Relaxed structures: Pm-3m LaCd(111) on Pm-3m YPt3(111)

1 cell of LaCd(111) on 1 of YPt3(111), with [01-1] along [10-1]; the film is strained by +4.7% and +4.7% in the plane and −3.4% along its normal. The learned potential PET-MAD placed the film on the substrate, for up to three pairs of terminations. DFT then relaxed up to 6 Å on each side of the interface, with the rest of the substrate held and the rest of the film rigid, and the same atoms of each slab alone.

The interface (6 Cd, 6 La, 15 Pt and 5 Y atoms), relaxed in r2SCAN+rVV10:
32
Lattice="5.7816 0 0 -2.8908 5.007 0 0 0 38.4" pbc="T T F"
Y -0.003 3.342 7.656
Pt 1.435 0.833 7.883
Pt 4.347 0.832 7.883
Pt 2.889 3.358 7.884
Y 0 0.002 10.196
Pt -1.427 2.518 10.188
Pt 1.426 2.517 10.188
Pt 0 4.988 10.188
Pt 0 1.669 12.538
Y 2.891 1.669 12.538
Pt -1.445 4.173 12.538
Pt 1.445 4.173 12.538
Pt 1.424 0.83 14.901
Pt 4.35 0.827 14.898
Y -0.005 3.341 14.865
Pt 2.885 3.359 14.901
Pt 2.891 0.046 17.226
Pt 1.476 2.486 17.233
Pt 4.297 2.48 17.226
Y 0 0 17.347
Cd -0.012 3.346 19.364
La 2.891 1.671 19.711
Cd -2.827 4.979 21.235
La 0.036 3.33 22.518
Cd 2.913 1.67 23.393
La -2.854 5.002 24.606
Cd 0.037 3.333 25.695
La 2.928 1.659 26.817
Cd -2.86 4.997 27.783
La 0.038 3.331 28.964
Cd 2.93 1.661 30.098
La -2.848 4.995 30.86

The slab of Pm-3m YPt3(111) alone (15 Pt and 5 Y atoms), relaxed in r2SCAN+rVV10:
20
Lattice="5.7816 0 0 -2.8908 5.007 0 0 0 23.04" pbc="T T F"
Y -0.003 3.342 6.637
Pt 1.435 0.833 6.864
Pt 4.347 0.832 6.864
Pt 2.889 3.358 6.865
Y 0 0.002 9.177
Pt -1.427 2.518 9.169
Pt 1.426 2.517 9.169
Pt 0 4.988 9.169
Pt 0 1.669 11.519
Y 2.891 1.669 11.519
Pt -1.445 4.173 11.519
Pt 1.445 4.173 11.519
Pt 1.435 0.82 13.872
Pt 4.359 0.821 13.876
Y 0.005 3.334 13.865
Pt 2.897 3.353 13.872
Pt -1.425 2.501 16.154
Pt 1.442 2.504 16.156
Pt 0.011 4.989 16.155
Y -2.88 4.999 16.365

The strained slab of Pm-3m LaCd(111) alone (6 Cd and 6 La atoms), relaxed in r2SCAN+rVV10:
12
Lattice="5.7816 0 0 -2.8908 5.007 0 0 0 25.6" pbc="T T F"
Cd 0.051 3.335 7.025
La 2.959 1.658 7.869
Cd -2.826 4.997 8.781
La 0.048 3.339 10.117
Cd 2.94 1.671 11.116
La 0.044 0.004 12.247
Cd 0.044 3.342 13.336
La 2.935 1.668 14.458
Cd -2.853 5.006 15.424
La 0.045 3.34 16.605
Cd 2.937 1.67 17.739
La -2.841 5.005 18.502

The interface (6 Cd, 6 La, 15 Pt and 5 Y atoms), relaxed in r2SCAN+rVV10:
32
Lattice="5.7816 0 0 -2.8908 5.007 0 0 0 38.4" pbc="T T F"
Y -0.003 3.342 7.598
Pt 1.435 0.833 7.824
Pt 4.347 0.832 7.824
Pt 2.889 3.358 7.825
Y 0 0.002 10.137
Pt -1.427 2.518 10.129
Pt 1.426 2.517 10.129
Pt 0 4.988 10.129
Pt 0 1.669 12.479
Y 2.891 1.669 12.479
Pt -1.445 4.173 12.479
Pt 1.445 4.173 12.479
Pt 1.435 0.831 14.842
Pt 4.343 0.83 14.841
Y -0.003 3.339 14.802
Pt 2.888 3.348 14.843
Pt 2.891 0.005 17.195
Y 5.78 0 17.219
Pt 1.442 2.505 17.189
Pt 4.33 2.499 17.194
La 2.872 1.677 19.48
Cd -0.014 3.343 19.544
La 5.768 0 21.487
Cd 2.895 1.661 22.66
La -0.006 3.335 23.311
Cd 2.881 5 24.706
La 2.881 1.662 25.795
Cd -0.018 3.337 26.865
La 2.875 4.998 27.871
Cd 2.88 1.662 29.217
La -0.009 3.326 30.042
Cd 2.892 4.998 30.945

The strained slab of Pm-3m LaCd(111) alone (6 Cd and 6 La atoms), relaxed in r2SCAN+rVV10:
12
Lattice="5.7816 0 0 -2.8908 5.007 0 0 0 25.6" pbc="T T F"
La 2.815 1.673 6.973
Cd -0.072 3.34 7.729
La 2.865 4.979 8.95
Cd 2.878 1.633 10.118
La -0.008 3.297 11.044
Cd 2.867 4.972 12.265
La 2.867 1.634 13.354
Cd -0.031 3.308 14.424
La 2.861 4.97 15.43
Cd 2.866 1.633 16.776
La -0.023 3.297 17.601
Cd 2.878 4.97 18.504
